Relaxed structures from a DFT study of interstitial N in Si3N4 (P63/m)

They can include metastable forms and reference structures, such as a clean host or a free molecule. Learned potentials proposed many of the starting structures, and made any amorphous part.

A periodic cell (N97Si72, charge +1), relaxed in HSE06:
169
Lattice="0 -13.1593 0 11.3963 -6.5797 0 -3.7988 6.5797 11.6104" pbc="T T T"
N 8.61 -15.332 0.722
Si 5.392 -14.765 0.705
Si 10.007 -14.308 0.725
N 5.349 -13.025 0.692
N 1.323 -11.255 0.707
N 8.979 -11.189 0.718
Si -0.229 -10.479 0.718
Si 7.423 -10.461 0.705
N -0.001 -8.767 0.732
N 7.617 -8.756 0.728
N 4.824 -8.657 0.705
Si 9.211 -8.084 0.725
Si 1.55 -8.022 0.703
Si 6.272 -7.69 0.707
N 9.011 -6.368 0.724
N 1.335 -6.323 0.695
N 5.169 -4.611 0.72
Si 3.573 -3.93 0.721
N 1.005 -2.236 0.706
N 3.784 -2.211 0.728
Si 2.378 -1.205 0.718
N 10.371 -17.55 2.177
Si 7.819 -15.842 2.176
N 6.217 -15.172 2.177
N 2.189 -13.478 2.178
N 9.969 -13.363 2.178
Si 5.532 -12.23 2.179
Si 2.05 -11.763 2.178
N 3.904 -11.559 2.178
Si 9.8 -11.642 2.179
N 6.65 -10.977 2.18
N 3.385 -10.454 2.178
Si 4.003 -8.791 2.178
N 10.034 -8.532 2.178
N 2.417 -8.231 2.177
N 6.2 -6.772 2.177
Si 1.351 -5.416 2.178
Si 8.98 -5.424 2.176
Si 6.007 -5.044 2.176
N -0.021 -4.384 2.18
N 2.776 -4.434 2.176
N 7.6 -4.39 2.174
Si 0.204 -2.682 2.179
N 8.61 -15.331 3.629
Si 5.391 -14.764 3.649
Si 10.007 -14.308 3.63
N 1.324 -11.254 3.648
N 8.98 -11.19 3.641
Si -0.229 -10.479 3.636
N -0.001 -8.766 3.623
N 7.617 -8.757 3.629
Si 9.211 -8.084 3.632
Si 6.272 -7.69 3.648
N 9.012 -6.368 3.627
N 5.168 -4.612 3.63
Si 3.573 -3.93 3.631
N 3.784 -2.211 3.625
Si 2.377 -1.205 3.638
N 5.348 -13.025 3.666
Si 7.423 -10.461 3.653
N 4.825 -8.658 3.651
Si 1.55 -8.022 3.652
N 1.335 -6.323 3.66
N 1.004 -2.236 3.653
N 3.809 -10.975 4.996
Si 5.206 -12.011 5.083
Si 2.205 -11.665 5.079
N 6.58 -10.96 5.08
Si 4.003 -9.242 5.075
N 2.42 -8.537 5.065
N -1.417 -6.788 5.084
N 6.222 -6.764 5.096
Si 1.357 -5.404 5.109
Si 8.977 -5.427 5.083
Si -1.597 -5.068 5.097
Si 6.011 -5.045 5.088
N -0.023 -4.383 5.132
N 2.774 -4.412 5.088
N 7.603 -4.389 5.075
Si 0.195 -2.683 5.105
Si 7.82 -2.683 5.087
N -1.374 -1.961 5.087
N 6.218 -2.028 5.1
N 2.402 -0.225 5.072
N -1.032 2.189 5.085
N 8.619 -15.331 6.533
N 5.217 -12.959 6.525
N 1.38 -11.191 6.522
N 8.962 -11.195 6.543
Si -0.21 -10.486 6.529
Si 7.387 -10.48 6.543
N 0.004 -8.773 6.528
N 4.818 -8.755 6.52
N 7.598 -8.769 6.536
Si 1.59 -8.096 6.532
Si 9.188 -8.095 6.538
Si -1.377 -7.734 6.535
Si 6.222 -7.727 6.536
N 1.401 -6.374 6.544
N 9.01 -6.375 6.529
N 5.166 -4.614 6.534
Si 3.584 -3.911 6.535
N 1.017 -2.176 6.544
N 3.798 -2.198 6.535
Si 5.389 -1.532 6.538
Si 2.42 -1.162 6.534
Si 5.182 -12.008 7.98
N 3.801 -10.969 7.957
N 6.578 -10.984 7.986
Si 4.013 -9.254 7.975
N 2.43 -8.55 7.975
N -1.402 -6.785 7.986
N 6.187 -6.784 7.985
Si 1.378 -5.43 7.994
Si -1.591 -5.064 7.991
Si 6.005 -5.06 7.981
N -0.001 -4.388 8.019
N 2.772 -4.404 7.985
N 7.595 -4.387 7.972
Si 0.211 -2.674 7.994
Si 7.809 -2.674 7.979
N -1.372 -1.972 7.987
N 6.225 -1.971 7.986
N 2.391 -0.205 7.978
Si -2.421 1.154 7.974
Si 2.21 1.517 7.976
N -1.016 2.171 7.977
Si 7.387 -10.485 9.436
N 0.002 -8.778 9.428
N 4.82 -8.756 9.425
N 7.6 -8.773 9.437
Si 1.593 -8.112 9.426
Si -1.376 -7.741 9.431
Si 6.219 -7.735 9.431
N 1.418 -6.381 9.446
N -2.422 -4.615 9.445
N 5.16 -4.615 9.429
Si 3.586 -3.9 9.426
N 1.017 -2.172 9.447
N 3.797 -2.189 9.433
Si -2.21 -1.515 9.432
Si 5.388 -1.516 9.431
Si 2.422 -1.148 9.429
N -2.397 0.205 9.423
N 5.209 0.206 9.429
N 1.374 1.968 9.424
Si -0.211 2.668 9.426
N -2.779 4.405 9.428
N 7.575 -4.383 10.843
Si 5.178 -12.007 10.878
N 3.805 -10.969 10.879
N 6.565 -10.971 10.88
Si 4.022 -9.263 10.874
N 2.421 -8.608 10.864
N -1.394 -6.804 10.894
N 6.178 -6.789 10.882
Si 1.407 -5.431 10.887
Si -1.594 -5.086 10.887
Si 6 -5.068 10.872
N 2.779 -4.379 10.89
Si 0.204 -2.662 10.892
Si 7.793 -2.682 10.864
N -1.381 -1.959 10.9
N 6.224 -1.959 10.88
N 2.423 -0.184 10.869
Si -2.442 1.176 10.857
Si 2.213 1.535 10.874
N -1.022 2.167 10.873
N 0.009 -4.395 10.972

A periodic cell (N97Si72, net moment 1 μB), relaxed in HSE06:
169
Lattice="0 -13.1593 0 11.3963 -6.5797 0 -3.7988 6.5797 11.6104" pbc="T T T"
N 8.611 -15.329 0.719
Si 5.399 -14.76 0.706
Si 10.013 -14.312 0.726
N 5.373 -13.036 0.692
N 1.304 -11.29 0.704
N 8.967 -11.191 0.721
Si -0.217 -10.488 0.72
Si 7.401 -10.466 0.717
N 0.007 -8.768 0.734
N 7.616 -8.759 0.728
N 4.831 -8.636 0.708
Si 9.207 -8.086 0.726
Si 1.556 -8.008 0.709
Si 6.271 -7.687 0.709
N 9.016 -6.368 0.723
N 1.307 -6.31 0.686
N 5.167 -4.619 0.719
Si 3.574 -3.929 0.721
N 1.007 -2.239 0.704
N 3.789 -2.215 0.725
Si 2.383 -1.2 0.726
N 10.363 -17.539 2.177
Si 7.821 -15.842 2.175
N 6.214 -15.197 2.176
N 2.188 -13.484 2.178
N 9.971 -13.364 2.177
Si 5.424 -12.192 2.179
Si 2.117 -11.731 2.178
Si 9.794 -11.642 2.18
N 3.852 -11.54 2.178
N 6.615 -10.975 2.18
N 3.312 -10.353 2.178
Si 3.98 -8.812 2.178
N 10.035 -8.53 2.179
N 2.43 -8.127 2.177
N 6.224 -6.763 2.177
Si 1.344 -5.416 2.178
Si 8.984 -5.422 2.175
Si 6.01 -5.043 2.175
N -0.028 -4.379 2.18
N 2.774 -4.438 2.176
N 7.604 -4.39 2.174
Si 0.206 -2.678 2.18
N 8.612 -15.328 3.629
Si 5.399 -14.76 3.646
Si 10.014 -14.311 3.629
N 8.968 -11.191 3.639
Si -0.217 -10.488 3.633
Si 7.402 -10.466 3.643
N 0.007 -8.768 3.62
N 7.617 -8.759 3.631
N 4.832 -8.637 3.647
Si 9.208 -8.086 3.632
Si 1.556 -8.008 3.645
Si 6.272 -7.687 3.645
N 9.017 -6.368 3.627
N 5.166 -4.619 3.631
Si 3.573 -3.929 3.631
N 3.788 -2.215 3.628
Si 2.382 -1.2 3.63
N 5.373 -13.036 3.667
N 1.305 -11.289 3.652
N 1.307 -6.31 3.67
N 1.007 -2.239 3.657
N 3.809 -10.977 5.012
Si 5.201 -12.02 5.071
Si 2.205 -11.668 5.065
N 6.574 -10.96 5.081
Si 4.006 -9.246 5.052
N 2.422 -8.529 5.06
N -1.419 -6.788 5.084
N 6.235 -6.76 5.098
Si 1.347 -5.397 5.114
Si 8.98 -5.426 5.081
Si -1.605 -5.067 5.095
Si 6.013 -5.045 5.087
N -0.032 -4.377 5.139
N 2.771 -4.413 5.09
N 7.605 -4.389 5.075
Si 0.195 -2.679 5.107
Si 7.821 -2.683 5.086
N -1.375 -1.958 5.09
N 6.217 -2.04 5.103
N 2.41 -0.23 5.075
N -1.037 2.196 5.085
N 8.619 -15.33 6.534
N 5.221 -12.962 6.525
N 1.38 -11.197 6.519
N 8.957 -11.197 6.545
Si -0.207 -10.487 6.526
Si 7.382 -10.48 6.54
N 0.005 -8.772 6.527
N 4.815 -8.754 6.512
N 7.597 -8.769 6.538
Si 1.593 -8.095 6.525
Si 9.187 -8.095 6.54
Si -1.375 -7.734 6.535
Si 6.219 -7.729 6.532
N 1.397 -6.372 6.547
N 9.012 -6.375 6.529
N 5.164 -4.618 6.534
Si 3.583 -3.913 6.537
N 1.016 -2.176 6.548
N 3.799 -2.201 6.54
Si 5.39 -1.534 6.536
Si 2.422 -1.163 6.533
Si 5.182 -12.009 7.976
N 3.801 -10.97 7.961
N 6.577 -10.981 7.986
Si 4.014 -9.254 7.967
N 2.431 -8.551 7.97
N -1.402 -6.786 7.986
N 6.186 -6.785 7.984
Si 1.375 -5.431 8
Si -1.593 -5.064 7.994
Si 6.003 -5.062 7.982
N -0.003 -4.388 8.017
N 2.77 -4.405 7.987
N 7.594 -4.387 7.97
Si 0.212 -2.673 8.002
Si 7.809 -2.673 7.98
N -1.372 -1.97 7.99
N 6.224 -1.973 7.988
N 2.392 -0.208 7.978
Si -2.421 1.155 7.972
Si 2.21 1.515 7.972
N -1.017 2.171 7.975
Si 7.388 -10.486 9.438
N 0.004 -8.781 9.422
N 4.819 -8.756 9.42
N 7.601 -8.772 9.437
Si 1.595 -8.115 9.425
Si -1.373 -7.742 9.433
Si 6.219 -7.735 9.431
N 1.421 -6.385 9.447
N -2.424 -4.619 9.447
N 5.155 -4.617 9.429
Si 3.58 -3.901 9.432
N 3.796 -2.19 9.432
Si -2.207 -1.514 9.439
Si 5.386 -1.515 9.431
Si 2.419 -1.149 9.432
N -2.4 0.208 9.421
N 5.213 0.206 9.427
N 1.373 1.963 9.422
Si -0.21 2.666 9.425
N -2.779 4.406 9.427
N 1.014 -2.171 9.455
N 7.565 -4.377 10.835
Si 5.181 -12.006 10.878
N 3.807 -10.969 10.879
N 6.56 -10.962 10.878
Si 4.023 -9.263 10.871
N 2.42 -8.62 10.859
N -1.386 -6.809 10.892
N 6.176 -6.789 10.882
Si 1.4 -5.441 10.9
Si -1.594 -5.088 10.9
Si 5.992 -5.067 10.876
N 2.773 -4.38 10.89
Si 0.207 -2.666 10.914
Si 7.792 -2.678 10.865
N -1.378 -1.95 10.904
N 6.223 -1.956 10.88
N 2.437 -0.18 10.866
Si -2.451 1.184 10.853
Si 2.215 1.534 10.873
N -1.025 2.166 10.871
N 0.009 -4.397 10.956

A periodic cell (N97Si72, charge -1), relaxed in HSE06:
169
Lattice="0 -13.1593 0 11.3963 -6.5797 0 -3.7988 6.5797 11.6104" pbc="T T T"
N 8.614 -15.387 0.705
Si 5.405 -14.679 0.72
Si 9.976 -14.324 0.716
N 5.228 -12.956 0.729
N 1.368 -11.198 0.726
N 8.982 -11.168 0.722
Si -0.221 -10.496 0.735
Si 7.393 -10.49 0.734
N -0.017 -8.77 0.742
N 4.819 -8.759 0.722
N 7.593 -8.778 0.733
Si 1.583 -8.086 0.734
Si 9.188 -8.118 0.724
Si 6.216 -7.733 0.728
N 1.5 -6.363 0.701
N 8.963 -6.401 0.708
N 5.165 -4.605 0.718
Si 3.585 -3.88 0.712
N 1.018 -2.175 0.727
N 3.814 -2.17 0.695
Si 2.422 -1.157 0.72
N 10.367 -17.678 2.149
N 9.813 -13.387 2.131
N 2.421 -8.65 2.146
N 2.761 -4.317 2.137
Si 7.83 -15.827 2.194
N 6.236 -15.126 2.174
N 2.398 -13.374 2.169
Si 5.195 -12.019 2.182
Si 2.216 -11.656 2.169
Si 9.804 -11.666 2.175
N 3.813 -10.993 2.177
N 6.59 -10.993 2.184
Si 4.018 -9.28 2.166
N 10.03 -8.557 2.177
N 6.18 -6.781 2.176
Si 1.397 -5.472 2.226
Si 8.928 -5.462 2.163
Si 5.986 -5.053 2.177
N 0.002 -4.418 2.192
N 7.58 -4.39 2.178
Si 0.221 -2.707 2.181
N 0.689 -6.848 3.231
Si 1.463 -8.329 3.546
N 8.647 -15.326 3.629
Si 5.403 -14.674 3.628
Si 10.154 -14.284 3.61
N 5.221 -12.952 3.635
N 1.367 -11.256 3.624
N 8.986 -11.179 3.637
Si -0.267 -10.667 3.631
Si 7.398 -10.494 3.634
N -0.096 -9.009 3.65
N 4.811 -8.758 3.618
N 7.588 -8.778 3.629
Si 9.181 -8.114 3.624
Si 6.209 -7.733 3.625
N 8.959 -6.397 3.625
N 5.145 -4.61 3.63
Si 3.564 -3.882 3.616
N 1.014 -2.163 3.633
N 3.813 -2.169 3.622
Si 2.425 -1.152 3.627
N 1.862 -6.073 3.781
N 2.367 -8.577 5.034
Si 5.179 -11.994 5.076
Si 2.212 -11.65 5.081
N 3.794 -10.96 5.07
N 6.583 -10.985 5.081
Si 3.974 -9.237 5.057
N -1.437 -6.789 5.1
N 6.177 -6.779 5.076
Si 8.927 -5.465 5.091
Si -1.578 -5.07 5.088
Si 5.989 -5.05 5.078
N 0 -4.363 5.126
N 7.583 -4.387 5.078
N 2.804 -4.238 5.148
Si 7.831 -2.666 5.057
Si 0.207 -2.65 5.088
N -1.381 -1.956 5.085
N 6.237 -1.963 5.082
N 2.404 -0.209 5.087
N -1.027 2.048 5.109
Si 1.453 -5.288 5.194
N 8.619 -15.355 6.534
N 5.222 -12.934 6.529
N 1.371 -11.193 6.527
N 8.972 -11.184 6.537
Si -0.22 -10.499 6.518
Si 7.385 -10.493 6.533
N -0.013 -8.776 6.519
N 7.578 -8.779 6.531
N 4.787 -8.736 6.509
Si 1.574 -8.082 6.498
Si 9.169 -8.111 6.538
Si -1.395 -7.736 6.528
Si 6.203 -7.731 6.523
N 8.951 -6.398 6.549
N 5.18 -4.598 6.547
N 1.015 -2.147 6.543
Si 5.418 -1.492 6.534
Si 2.428 -1.141 6.543
N 1.428 -6.349 6.565
Si 3.626 -3.844 6.578
N 3.829 -2.142 6.584
Si 5.176 -11.997 7.982
N 3.795 -10.96 7.972
N 6.577 -10.982 7.987
Si 3.995 -9.244 7.965
N 2.414 -8.542 7.96
N -1.416 -6.782 7.983
N 6.174 -6.787 7.979
Si 1.391 -5.414 8.014
Si -1.589 -5.058 7.985
Si 6.01 -5.062 7.991
N 0.005 -4.381 8.002
N 2.787 -4.379 8.006
N 7.598 -4.392 7.994
Si 0.208 -2.665 7.987
Si 7.815 -2.68 7.983
N -1.383 -1.976 7.984
N 6.241 -1.958 7.986
N 2.39 -0.194 7.994
Si -2.423 1.146 7.986
Si 2.205 1.527 7.98
N -1.02 2.166 7.974
Si 7.383 -10.487 9.439
N 0.002 -8.762 9.413
N 4.809 -8.762 9.418
N 7.59 -8.772 9.436
Si 1.592 -8.096 9.422
Si -1.381 -7.729 9.431
Si 6.207 -7.737 9.428
N -2.428 -4.609 9.435
N 5.178 -4.604 9.441
N 1.014 -2.166 9.438
Si -2.213 -1.521 9.439
Si 5.396 -1.517 9.434
Si 2.418 -1.15 9.44
N -2.382 0.203 9.434
N 5.207 0.204 9.426
N 1.371 1.977 9.428
Si -0.212 2.684 9.418
N -2.775 4.402 9.435
N 1.419 -6.371 9.451
Si 3.596 -3.899 9.456
N 3.803 -2.186 9.452
Si 5.171 -12.017 10.881
N 3.791 -10.983 10.867
N 6.576 -10.996 10.886
Si 4.005 -9.273 10.871
N 2.43 -8.553 10.871
N -1.412 -6.782 10.882
N 6.171 -6.79 10.875
Si 1.383 -5.424 10.898
Si -1.594 -5.059 10.887
Si 6.017 -5.062 10.892
N 0 -4.389 10.891
N 2.782 -4.404 10.896
N 7.61 -4.397 10.887
Si 0.201 -2.671 10.887
Si 7.817 -2.682 10.887
N -1.387 -1.986 10.883
N 6.232 -1.973 10.882
N 2.377 -0.205 10.888
Si -2.388 1.157 10.887
Si 2.198 1.518 10.882
N -1.013 2.206 10.863

A periodic cell (N97Si72, charge -1), relaxed in HSE06:
169
Lattice="0 -13.1593 0 11.3963 -6.5797 0 -3.7988 6.5797 11.6104" pbc="T T T"
N 8.624 -15.368 0.711
Si 5.423 -14.665 0.716
Si 9.992 -14.311 0.73
N 5.235 -12.945 0.719
N 1.379 -11.197 0.728
N 8.973 -11.166 0.712
Si -0.217 -10.506 0.742
Si 7.387 -10.488 0.725
N 7.585 -8.777 0.729
N 4.815 -8.748 0.733
Si 9.174 -8.11 0.717
Si 6.215 -7.726 0.731
N 8.932 -6.403 0.696
N 1.45 -6.349 0.749
N 5.179 -4.598 0.716
Si 3.619 -3.857 0.694
N 1.021 -2.151 0.721
N 3.829 -2.155 0.682
Si 2.434 -1.146 0.713
N -0.015 -8.776 0.755
Si 1.578 -8.088 0.781
N 10.382 -17.75 2.134
N 9.886 -13.355 2.136
Si 1.431 -5.29 2.131
N -0.016 -4.348 2.135
N 2.806 -4.265 2.139
Si 7.855 -15.811 2.209
N 6.248 -15.123 2.168
N 2.414 -13.375 2.167
Si 5.205 -12.015 2.177
Si 2.231 -11.658 2.167
Si 9.802 -11.645 2.165
N 3.822 -10.991 2.179
N 6.595 -10.988 2.179
Si 4.023 -9.277 2.179
N 2.42 -8.659 2.182
N 10.017 -8.517 2.176
N 6.179 -6.774 2.18
Si 8.915 -5.474 2.158
Si 6.003 -5.043 2.176
N 7.59 -4.378 2.174
Si 0.202 -2.642 2.175
N 8.675 -15.309 3.625
Si 5.426 -14.669 3.624
N 5.244 -12.952 3.626
N 1.388 -11.274 3.628
N 8.995 -11.157 3.63
Si -0.277 -10.752 3.627
Si 7.402 -10.489 3.631
N -0.12 -9.12 3.628
N 4.828 -8.768 3.629
N 7.587 -8.775 3.631
Si 1.467 -8.509 3.629
Si 9.172 -8.103 3.632
Si -1.096 -7.665 3.627
Si 6.213 -7.728 3.63
N 0.671 -7.064 3.625
N 8.934 -6.395 3.63
N 1.616 -6.013 3.632
N 5.162 -4.602 3.629
Si 3.601 -3.857 3.628
N 3.829 -2.154 3.628
N 1.014 -2.147 3.632
Si 2.434 -1.146 3.63
Si 7.857 -2.652 5.042
Si 5.205 -12.014 5.076
Si 2.231 -11.658 5.089
N 3.822 -10.99 5.074
N 6.595 -10.988 5.082
Si 4.023 -9.277 5.078
N 2.419 -8.656 5.076
N -1.509 -6.774 5.117
N 6.18 -6.774 5.081
Si 8.916 -5.475 5.102
Si 1.431 -5.288 5.131
Si -1.594 -5.064 5.094
Si 6.004 -5.044 5.081
N 7.591 -4.379 5.083
N -0.017 -4.347 5.129
N 2.806 -4.264 5.118
Si 0.201 -2.641 5.09
N 6.248 -1.964 5.08
N -1.38 -1.938 5.09
N 2.413 -0.215 5.092
N -1.014 1.989 5.121
N 8.627 -15.368 6.539
N 5.235 -12.945 6.532
N 1.378 -11.196 6.527
N 8.973 -11.165 6.548
Si -0.217 -10.504 6.511
Si 7.386 -10.489 6.539
N -0.013 -8.775 6.5
N 7.583 -8.778 6.536
N 4.815 -8.75 6.524
Si 1.58 -8.086 6.479
Si -1.402 -7.729 6.522
Si 6.214 -7.727 6.53
N 1.448 -6.347 6.513
N 5.18 -4.6 6.542
N 1.018 -2.149 6.545
Si 5.424 -1.505 6.53
Si 2.433 -1.146 6.546
Si 9.171 -8.112 6.55
N 8.933 -6.404 6.565
Si 3.621 -3.857 6.562
N 3.83 -2.155 6.573
Si 5.178 -11.999 7.98
N 3.798 -10.96 7.973
N 6.578 -10.983 7.99
Si 3.998 -9.242 7.97
N 2.417 -8.533 7.956
N -1.412 -6.781 7.983
N 6.176 -6.785 7.984
Si 1.396 -5.421 7.981
Si -1.585 -5.056 7.985
Si 6.01 -5.061 7.989
N 0.01 -4.385 7.994
N 2.788 -4.383 7.992
N 7.598 -4.394 8
Si 0.212 -2.668 7.991
Si 7.818 -2.683 7.982
N -1.377 -1.973 7.999
N 6.241 -1.966 7.987
N 2.395 -0.196 7.995
Si -2.425 1.145 7.993
Si 2.209 1.526 7.98
N -1.017 2.161 7.974
Si 7.385 -10.487 9.441
N 0.004 -8.767 9.413
N 4.814 -8.758 9.422
N 7.593 -8.772 9.443
Si 1.595 -8.094 9.415
Si -1.376 -7.728 9.427
Si 6.211 -7.734 9.434
N 1.416 -6.369 9.431
N -2.423 -4.602 9.436
N 5.175 -4.604 9.437
Si 3.593 -3.898 9.444
N 1.012 -2.164 9.445
N 3.802 -2.185 9.447
Si 5.395 -1.517 9.43
Si 2.418 -1.149 9.442
N -2.382 0.203 9.448
N 5.207 0.205 9.424
N 1.373 1.977 9.429
Si -0.211 2.68 9.417
N -2.773 4.404 9.435
Si -2.211 -1.521 9.457
Si 5.171 -12.013 10.877
N 3.797 -10.972 10.865
N 6.581 -11.001 10.889
Si 4.014 -9.261 10.878
N 2.438 -8.543 10.866
N -1.4 -6.775 10.875
N 6.183 -6.785 10.878
Si 1.38 -5.418 10.881
Si -1.59 -5.053 10.885
Si 6.015 -5.059 10.887
N 0 -4.378 10.889
N 2.778 -4.399 10.885
N 7.609 -4.388 10.884
Si 0.199 -2.66 10.897
Si 7.816 -2.672 10.885
N -1.386 -1.959 10.914
N 6.228 -1.97 10.883
N 2.376 -0.202 10.889
Si -2.401 1.156 10.892
Si 2.209 1.522 10.878
N -1.01 2.195 10.874

A periodic cell (N97Si72, charge +1), relaxed in DD-r2SCAN (24.8% exact exchange):
169
Lattice="0 -13.1054 0 11.3496 -6.5527 0 -3.7832 6.5527 11.5686" pbc="T T T"
N 8.573 -15.271 0.72
Si 5.369 -14.702 0.703
Si 9.964 -14.252 0.723
N 5.326 -12.969 0.692
N 1.321 -11.211 0.706
N 8.943 -11.145 0.717
Si -0.225 -10.437 0.716
Si 7.394 -10.418 0.704
N -0.001 -8.731 0.73
N 7.586 -8.721 0.725
N 4.804 -8.623 0.703
Si 1.543 -7.988 0.701
Si 9.173 -8.048 0.722
Si 6.246 -7.661 0.704
N 1.33 -6.296 0.694
N 8.975 -6.34 0.722
N 5.151 -4.596 0.718
Si 3.562 -3.916 0.719
N 1 -2.227 0.704
N 3.77 -2.203 0.726
Si 2.369 -1.203 0.715
N 10.33 -17.477 2.17
Si 7.785 -15.777 2.168
N 6.189 -15.111 2.17
N 2.186 -13.424 2.17
N 9.928 -13.311 2.17
Si 5.51 -12.178 2.173
Si 2.045 -11.716 2.17
Si 9.761 -11.596 2.172
N 3.889 -11.51 2.174
N 6.622 -10.929 2.172
N 3.371 -10.41 2.168
Si 3.985 -8.754 2.17
N 9.992 -8.497 2.171
N 2.405 -8.198 2.17
N 6.177 -6.747 2.17
Si 1.347 -5.392 2.17
Si 8.946 -5.4 2.168
Si 5.984 -5.027 2.168
N -0.021 -4.366 2.173
N 2.767 -4.416 2.168
N 7.57 -4.373 2.167
Si 0.201 -2.671 2.171
N 8.573 -15.27 3.617
Si 5.369 -14.702 3.637
Si 9.964 -14.252 3.617
N 1.322 -11.209 3.635
N 8.944 -11.145 3.628
Si -0.225 -10.437 3.624
Si 7.395 -10.418 3.64
N 0 -8.731 3.61
N 7.587 -8.721 3.617
N 4.804 -8.625 3.636
Si 1.543 -7.988 3.638
Si 9.174 -8.049 3.619
Si 6.246 -7.661 3.635
N 1.33 -6.296 3.647
N 8.976 -6.34 3.614
N 5.15 -4.596 3.618
Si 3.562 -3.916 3.618
N 0.999 -2.228 3.64
N 3.77 -2.203 3.612
Si 2.368 -1.203 3.625
N 5.327 -12.97 3.653
N 3.794 -10.931 4.977
N 2.409 -8.501 5.047
Si 5.188 -11.961 5.065
Si 2.198 -11.62 5.06
N 6.556 -10.915 5.062
Si 3.985 -9.204 5.056
N -1.411 -6.763 5.066
N 6.197 -6.74 5.078
Si 1.353 -5.38 5.091
Si 8.943 -5.403 5.065
Si -1.589 -5.05 5.079
Si 5.988 -5.028 5.069
N -0.022 -4.366 5.113
N 2.765 -4.393 5.07
N 7.573 -4.372 5.057
Si 0.193 -2.672 5.086
Si 7.786 -2.672 5.069
N -1.369 -1.952 5.069
N 6.191 -2.019 5.082
N 2.393 -0.227 5.054
N -1.025 2.18 5.067
N 8.582 -15.27 6.51
N 5.196 -12.904 6.502
N 8.928 -11.15 6.52
N 1.378 -11.147 6.498
Si -0.205 -10.444 6.506
Si 7.361 -10.438 6.52
N 0.004 -8.737 6.505
N 4.797 -8.721 6.496
N 7.568 -8.734 6.513
Si 1.583 -8.06 6.509
Si 9.15 -8.06 6.514
Si -1.373 -7.705 6.512
Si 6.195 -7.699 6.513
N 1.396 -6.346 6.521
N 8.973 -6.347 6.506
N 5.148 -4.597 6.51
Si 3.573 -3.896 6.512
N 1.012 -2.169 6.52
N 3.783 -2.189 6.512
Si 5.367 -1.524 6.514
Si 2.409 -1.16 6.511
N 3.787 -10.924 7.929
Si 3.995 -9.216 7.946
N 2.419 -8.514 7.946
N 7.565 -4.37 7.944
N 2.382 -0.208 7.949
Si -2.408 1.151 7.946
Si 2.203 1.508 7.948
N -1.009 2.163 7.948
Si 5.163 -11.957 7.951
N 6.554 -10.938 7.958
N -1.396 -6.76 7.958
N 6.162 -6.76 7.956
Si 1.374 -5.406 7.966
Si -1.583 -5.046 7.962
Si 5.982 -5.043 7.953
N 0 -4.371 7.99
N 2.764 -4.385 7.957
Si 0.208 -2.663 7.965
Si 7.775 -2.663 7.951
N -1.368 -1.963 7.959
N 6.198 -1.962 7.958
Si 7.36 -10.443 9.403
N 0.003 -8.743 9.394
N 4.799 -8.723 9.391
N 7.569 -8.737 9.403
Si 1.586 -8.077 9.393
Si -1.371 -7.712 9.397
Si 6.192 -7.705 9.398
N 1.413 -6.353 9.412
N -2.409 -4.597 9.411
N 5.142 -4.597 9.395
Si 3.574 -3.885 9.393
N 1.011 -2.165 9.414
N 3.783 -2.181 9.399
Si -2.201 -1.507 9.399
Si 5.366 -1.507 9.397
Si 2.411 -1.146 9.396
N -2.387 0.207 9.39
N 5.189 0.207 9.395
N 1.371 1.958 9.391
Si -0.207 2.656 9.392
N -2.769 4.385 9.395
Si 5.16 -11.956 10.839
N 3.79 -10.924 10.84
N 6.541 -10.925 10.841
Si 4.003 -9.225 10.835
N 2.409 -8.571 10.825
N 6.153 -6.764 10.844
Si 1.403 -5.408 10.849
Si -1.586 -5.068 10.849
Si 5.977 -5.05 10.834
N 7.544 -4.365 10.805
Si 7.76 -2.671 10.826
N 6.197 -1.95 10.842
N 2.414 -0.186 10.83
Si -2.43 1.173 10.818
Si 2.206 1.525 10.835
N -1.015 2.159 10.834
N -1.387 -6.779 10.855
N 0.01 -4.378 10.934
N 2.77 -4.361 10.852
Si 0.201 -2.651 10.853
N -1.376 -1.95 10.861
